Relaxed crystal structures

Ga2HfTeSe3 (P3m1), relaxed in r2SCAN+rVV10:
{"group": "P3m1", "cell": {"a": 3.841, "c": 14.627}, "sites": [["Hf", "1a", 0, 0, 0], ["Se", "1b", "1/3", "2/3", 0.1036], ["Se", "1c", "2/3", "1/3", 0.8958], ["Se", "1a", 0, 0, 0.3263], ["Ga", "1b", "1/3", "2/3", 0.4031], ["Ga", "1b", "1/3", "2/3", 0.5688], ["Te", "1a", 0, 0, 0.6617]]}
